Relaxed structures: P-3m1 Ta2C(10-10) on Fm-3m Cu(100)

3 cells of Ta2C(10-10) on 7 of Cu(100), with [1-21-3] along [01-3]; the film is strained by +1.0% and −3.9% in the plane and +1.1% along its normal. The learned potential PET-MAD placed the film on the substrate, for up to three pairs of terminations. DFT then relaxed up to 6 Å on each side of the interface, with the rest of the substrate held and the rest of the film rigid, and the same atoms of each slab alone.

The interface (15 C, 49 Cu and 30 Ta atoms), relaxed in r2SCAN+rVV10:
94
Lattice="2.5239 5.0479 0 -7.5718 2.5239 0 0 0 38.4" pbc="T T F"
Cu -5.048 2.523 6.807
Cu -2.524 2.523 6.807
Cu 0 2.523 6.807
Cu -5.048 5.047 6.807
Cu -2.524 5.047 6.807
Cu 0 5.047 6.807
Cu 2.524 5.047 6.807
Cu -1.263 1.261 8.525
Cu -6.311 3.785 8.525
Cu -3.787 3.784 8.525
Cu -1.263 3.784 8.525
Cu 1.261 3.785 8.525
Cu -3.787 6.308 8.525
Cu -1.263 6.308 8.525
Cu 0.001 0.001 10.303
Cu -5.047 2.525 10.303
Cu -2.523 2.525 10.303
Cu 0.001 2.525 10.303
Cu -5.047 5.049 10.303
Cu -2.523 5.049 10.303
Cu 0.001 5.049 10.303
Cu -3.786 1.262 12.056
Cu -1.262 1.262 12.056
Cu -6.31 3.786 12.056
Cu -3.786 3.786 12.056
Cu -1.262 3.786 12.056
Cu 1.262 3.786 12.056
Cu -3.786 6.31 12.056
Cu -7.563 2.527 13.834
Cu -5.045 2.531 13.831
Cu -2.528 2.528 13.841
Cu 0 2.518 13.832
Cu -5.051 5.033 13.833
Cu -2.534 5.04 13.834
Cu -0.002 5.049 13.807
Cu -1.246 1.255 15.594
Cu -6.308 3.768 15.65
Cu -1.276 3.79 15.601
Cu 1.247 3.801 15.56
Cu -3.789 6.303 15.579
Cu -1.257 6.289 15.572
Cu -3.79 3.793 15.656
Cu -5.012 2.354 17.307
Cu 0.001 5.047 17.256
Cu -5.108 5.214 17.298
Cu -0.052 2.458 17.409
Cu -2.459 2.582 17.402
Cu -7.49 2.577 17.614
Cu -2.621 4.981 17.632
Ta -3.449 1.263 19.318
Ta -5.054 3.799 19.336
Ta 0.853 3.814 19.34
Ta -3.87 6.268 20
Ta -0.539 1.215 20.086
Ta -2.209 3.711 20.119
C -6.229 3.131 21.009
C -0.319 3.139 21.025
C -2.016 5.653 21.03
Ta -4.308 2.549 21.924
Ta -5.991 5.07 21.926
Ta -0.095 5.082 21.93
Ta -7.254 2.487 22.802
Ta -1.362 2.495 22.827
Ta -3.057 5.018 22.812
C -5.374 1.914 23.728
C 0.52 1.91 23.731
C -1.165 4.442 23.73
Ta -3.466 1.349 24.618
Ta -5.149 3.873 24.618
Ta 0.74 3.873 24.618
Ta -0.533 1.268 25.536
Ta -2.215 3.792 25.536
Ta -3.898 6.316 25.536
C -6.208 3.203 26.435
C -0.319 3.202 26.435
C -2.001 5.726 26.435
Ta -4.302 2.638 27.322
Ta -5.984 5.162 27.322
Ta -0.095 5.162 27.322
Ta -7.241 2.543 28.23
Ta -1.352 2.543 28.23
Ta -3.034 5.067 28.23
C -5.343 1.984 29.158
C 0.546 1.984 29.158
C -1.136 4.508 29.158
Ta -3.463 1.412 30.072
Ta -5.145 3.936 30.072
Ta 0.744 3.936 30.072
Ta -0.436 1.372 30.981
Ta -2.119 3.896 30.981
Ta -3.801 6.42 30.981
C -6.221 3.244 31.681
C -0.332 3.244 31.681
C -2.014 5.767 31.681

The strained slab of P-3m1 Ta2C(10-10) alone (15 C and 30 Ta atoms), relaxed in r2SCAN+rVV10:
45
Lattice="2.5239 5.0479 0 -7.5718 2.5239 0 0 0 25.6" pbc="T T F"
Ta -3.518 1.18 6.602
Ta -5.2 3.704 6.602
Ta 0.689 3.704 6.602
Ta -0.635 1.109 7.445
Ta -2.318 3.633 7.445
Ta -4 6.156 7.445
C -6.272 3.071 8.316
C -0.383 3.071 8.316
C -2.065 5.595 8.316
Ta -4.349 2.502 9.218
Ta -6.032 5.026 9.218
Ta -0.142 5.026 9.218
Ta -7.276 2.447 10.15
Ta -1.387 2.447 10.15
Ta -3.07 4.971 10.15
C -5.388 1.87 11.049
C 0.501 1.87 11.049
C -1.181 4.394 11.049
Ta -3.487 1.3 11.937
Ta -5.169 3.824 11.937
Ta 0.72 3.824 11.937
Ta -0.553 1.22 12.855
Ta -2.236 3.744 12.855
Ta -3.919 6.267 12.855
C -6.228 3.154 13.753
C -0.339 3.154 13.753
C -2.022 5.678 13.753
Ta -4.322 2.589 14.641
Ta -6.005 5.113 14.641
Ta -0.116 5.113 14.641
Ta -7.262 2.494 15.549
Ta -1.372 2.494 15.549
Ta -3.055 5.018 15.549
C -5.363 1.936 16.477
C 0.526 1.936 16.477
C -1.157 4.46 16.477
Ta -3.483 1.363 17.39
Ta -5.166 3.887 17.39
Ta 0.723 3.887 17.39
Ta -0.456 1.323 18.299
Ta -2.139 3.847 18.299
Ta -3.822 6.371 18.299
C -6.242 3.195 19
C -0.352 3.195 19
C -2.035 5.719 19

The interface (15 C, 49 Cu and 30 Ta atoms), relaxed in r2SCAN+rVV10:
94
Lattice="2.5239 5.0479 0 -7.5718 2.5239 0 0 0 38.4" pbc="T T F"
Cu -5.048 2.523 7.045
Cu -2.524 2.523 7.045
Cu 0 2.523 7.045
Cu -5.048 5.047 7.045
Cu -2.524 5.047 7.045
Cu 0 5.047 7.045
Cu 2.524 5.047 7.045
Cu -1.263 1.261 8.763
Cu -6.311 3.785 8.763
Cu -3.787 3.784 8.763
Cu -1.263 3.784 8.763
Cu 1.261 3.785 8.763
Cu -3.787 6.308 8.763
Cu -1.263 6.308 8.763
Cu 0.001 0.001 10.541
Cu -5.047 2.525 10.541
Cu -2.523 2.525 10.541
Cu 0.001 2.525 10.541
Cu -5.047 5.049 10.541
Cu -2.523 5.049 10.541
Cu 0.001 5.049 10.541
Cu -3.786 1.262 12.295
Cu -1.262 1.262 12.295
Cu -6.31 3.786 12.295
Cu -3.786 3.786 12.295
Cu -1.262 3.786 12.295
Cu 1.262 3.786 12.295
Cu -3.786 6.31 12.295
Cu -5.049 7.566 14.04
Cu -5.033 2.511 14.056
Cu -2.513 2.51 14.115
Cu -0.008 2.546 14.054
Cu -2.525 5.034 14.068
Cu -5.046 5.051 14.078
Cu -0.002 5.071 14.069
Cu -1.176 1.215 15.845
Cu -3.822 3.742 15.832
Cu -6.323 3.783 15.78
Cu 1.223 3.835 15.829
Cu -3.769 6.334 15.813
Cu -1.224 3.837 15.858
Cu -1.287 6.267 15.904
Cu -2.365 2.509 17.383
Cu -5.213 5.065 17.441
Cu -7.295 2.588 17.626
Cu -2.764 5.064 17.663
Cu 0.037 2.568 17.875
Cu -0.429 4.872 18.11
Cu -4.787 2.356 18.179
C 1.374 4.08 18.797
C -4.394 4.172 18.942
C -2.9 1.595 18.971
Ta -1.066 0.946 19.752
Ta -2.647 3.484 19.833
Ta -4.357 6.046 19.786
Ta 0.266 3.424 20.596
Ta -5.626 3.48 20.58
Ta -1.452 5.965 20.63
C -5.431 5.395 21.545
C 0.442 5.375 21.545
C -3.767 2.864 21.561
Ta 2.36 4.835 22.447
Ta -1.844 2.288 22.466
Ta -3.532 4.828 22.469
Ta -4.79 2.236 23.368
Ta 1.106 2.24 23.366
Ta -0.581 4.753 23.37
C -2.894 1.667 24.266
C -4.577 4.19 24.266
C 1.312 4.19 24.266
Ta -0.994 1.075 25.165
Ta -2.676 3.599 25.165
Ta -4.359 6.123 25.165
Ta -5.632 3.518 26.083
Ta 0.257 3.518 26.083
Ta -1.426 6.042 26.083
C -3.733 2.949 26.984
C -5.415 5.473 26.984
C 0.474 5.473 26.984
Ta -1.838 2.378 27.844
Ta -3.52 4.902 27.844
Ta 2.369 4.902 27.844
Ta -4.746 2.297 28.834
Ta 1.144 2.297 28.834
Ta -0.539 4.821 28.834
C -2.821 1.744 29.689
C -4.504 4.268 29.689
C 1.385 4.268 29.689
Ta -0.904 1.187 30.56
Ta -2.586 3.711 30.56
Ta -4.269 6.234 30.56
Ta -5.569 3.648 31.418
Ta 0.32 3.648 31.418
Ta -1.362 6.172 31.418

The strained slab of P-3m1 Ta2C(10-10) alone (15 C and 30 Ta atoms), relaxed in r2SCAN+rVV10:
45
Lattice="2.5239 5.0479 0 -7.5718 2.5239 0 0 0 25.6" pbc="T T F"
C -2.901 1.531 6.593
C -4.584 4.055 6.593
C 1.306 4.055 6.593
Ta -1.091 0.897 7.275
Ta -2.774 3.421 7.275
Ta -4.457 5.945 7.275
Ta -5.637 3.396 8.211
Ta 0.252 3.396 8.211
Ta -1.43 5.92 8.211
C -3.757 2.819 9.117
C -5.44 5.343 9.117
C 0.45 5.343 9.117
Ta -1.853 2.264 10.026
Ta -3.536 4.788 10.026
Ta 2.353 4.788 10.026
Ta -4.781 2.191 10.963
Ta -6.463 4.715 10.963
Ta -0.574 4.715 10.963
C -2.885 1.632 11.848
C -4.568 4.156 11.848
C 1.322 4.156 11.848
Ta -0.985 1.04 12.747
Ta -2.667 3.564 12.747
Ta -4.35 6.088 12.747
Ta -5.623 3.483 13.665
Ta 0.266 3.483 13.665
Ta -1.416 6.007 13.665
C -3.723 2.914 14.565
C -5.406 5.438 14.565
C 0.483 5.438 14.565
Ta -1.829 2.343 15.425
Ta -3.511 4.867 15.425
Ta 2.378 4.867 15.425
Ta -4.736 2.262 16.415
Ta -6.419 4.786 16.415
Ta -0.53 4.786 16.415
C -2.812 1.709 17.27
C -4.495 4.233 17.27
C 1.395 4.233 17.27
Ta -0.894 1.152 18.142
Ta -2.577 3.676 18.142
Ta -4.26 6.2 18.142
Ta -5.56 3.614 18.999
Ta 0.33 3.614 18.999
Ta -1.353 6.138 18.999

The interface (15 C, 49 Cu and 30 Ta atoms), relaxed in r2SCAN+rVV10:
94
Lattice="2.5239 5.0479 0 -7.5718 2.5239 0 0 0 38.4" pbc="T T F"
Cu -5.048 2.523 6.748
Cu -2.524 2.523 6.748
Cu 0 2.523 6.748
Cu -5.048 5.047 6.748
Cu -2.524 5.047 6.748
Cu 0 5.047 6.748
Cu 2.524 5.047 6.748
Cu -1.263 1.261 8.466
Cu -6.311 3.785 8.466
Cu -3.787 3.784 8.466
Cu -1.263 3.784 8.466
Cu 1.261 3.785 8.466
Cu -3.787 6.308 8.466
Cu -1.263 6.308 8.466
Cu 0.001 0.001 10.244
Cu -5.047 2.525 10.244
Cu -2.523 2.525 10.244
Cu 0.001 2.525 10.244
Cu -5.047 5.049 10.244
Cu -2.523 5.049 10.244
Cu 0.001 5.049 10.244
Cu -3.786 1.262 11.998
Cu -1.262 1.262 11.998
Cu -6.31 3.786 11.998
Cu -3.786 3.786 11.998
Cu -1.262 3.786 11.998
Cu 1.262 3.786 11.998
Cu -3.786 6.31 11.998
Cu -5.048 2.524 13.77
Cu -2.52 2.52 13.79
Cu -0.005 2.525 13.783
Cu -5.049 5.046 13.778
Cu -2.522 5.043 13.774
Cu -0.002 5.048 13.771
Cu -5.046 7.57 13.774
Cu -1.264 1.223 15.546
Cu -3.782 6.31 15.524
Cu -6.3 3.792 15.562
Cu -3.802 3.771 15.551
Cu -1.258 3.817 15.563
Cu 1.256 3.79 15.559
Cu -1.257 6.3 15.565
Cu -2.603 5.066 17.235
Cu -5.008 7.521 17.248
Cu -2.486 2.441 17.285
Cu -0.021 2.58 17.256
Cu -4.968 2.56 17.381
Cu -5.123 5.016 17.43
Cu 0.017 5.058 17.565
Ta -0.486 1.267 19.395
Ta -2.138 3.816 19.411
Ta -3.8 6.357 19.351
C -0.272 3.251 20.125
C -6.188 3.253 20.16
C -1.975 5.778 20.169
Ta -4.323 2.687 20.989
Ta -5.99 5.213 20.964
Ta -0.11 5.214 20.975
Ta -7.219 2.603 22.029
Ta -1.328 2.606 22.03
Ta -3.01 5.126 22.035
C -5.29 2.065 22.872
C 0.602 2.064 22.863
C -1.082 4.588 22.871
Ta -3.4 1.504 23.75
Ta -5.086 4.03 23.748
Ta 0.805 4.027 23.745
Ta -0.438 1.436 24.709
Ta -2.12 3.96 24.709
Ta -3.803 6.484 24.709
C -6.113 3.371 25.608
C -0.223 3.371 25.608
C -1.906 5.895 25.608
Ta -4.212 2.779 26.507
Ta -5.895 5.303 26.507
Ta -0.006 5.303 26.507
Ta -7.146 2.695 27.457
Ta -1.257 2.695 27.457
Ta -2.94 5.219 27.457
C -5.266 2.127 28.35
C 0.623 2.127 28.35
C -1.06 4.651 28.35
Ta -3.332 1.586 29.157
Ta -5.014 4.109 29.157
Ta 0.875 4.109 29.157
Ta -0.333 1.501 30.218
Ta -2.015 4.025 30.218
Ta -3.698 6.549 30.218
C -6.03 3.485 31.115
C -0.14 3.485 31.115
C -1.823 6.009 31.115
Ta -4.154 2.928 31.718
Ta -5.837 5.452 31.718
Ta 0.052 5.452 31.718

The strained slab of P-3m1 Ta2C(10-10) alone (15 C and 30 Ta atoms), relaxed in r2SCAN+rVV10:
45
Lattice="2.5239 5.0479 0 -7.5718 2.5239 0 0 0 25.6" pbc="T T F"
Ta -0.532 1.203 6.661
Ta -2.215 3.727 6.661
Ta -3.897 6.251 6.661
C -6.2 3.203 7.262
C -0.311 3.203 7.262
C -1.993 5.726 7.262
Ta -4.35 2.653 8.166
Ta -6.033 5.177 8.166
Ta -0.144 5.177 8.166
Ta -7.224 2.571 9.219
Ta -1.334 2.571 9.219
Ta -3.017 5.095 9.219
C -5.297 2.026 10.064
C 0.592 2.026 10.064
C -1.091 4.55 10.064
Ta -3.408 1.463 10.936
Ta -5.09 3.987 10.936
Ta 0.799 3.987 10.936
Ta -0.449 1.395 11.898
Ta -2.132 3.919 11.898
Ta -3.815 6.443 11.898
C -6.125 3.33 12.797
C -0.235 3.33 12.797
C -1.918 5.854 12.797
Ta -4.224 2.738 13.695
Ta -5.907 5.262 13.695
Ta -0.018 5.262 13.695
Ta -7.158 2.654 14.646
Ta -1.269 2.654 14.646
Ta -2.952 5.178 14.646
C -5.278 2.085 15.539
C 0.611 2.085 15.539
C -1.071 4.609 15.539
Ta -3.343 1.544 16.346
Ta -5.026 4.068 16.346
Ta 0.863 4.068 16.346
Ta -0.345 1.46 17.407
Ta -2.027 3.984 17.407
Ta -3.71 6.508 17.407
C -6.042 3.444 18.304
C -0.152 3.444 18.304
C -1.835 5.968 18.304
Ta -4.166 2.886 18.907
Ta -5.849 5.41 18.907
Ta 0.04 5.41 18.907
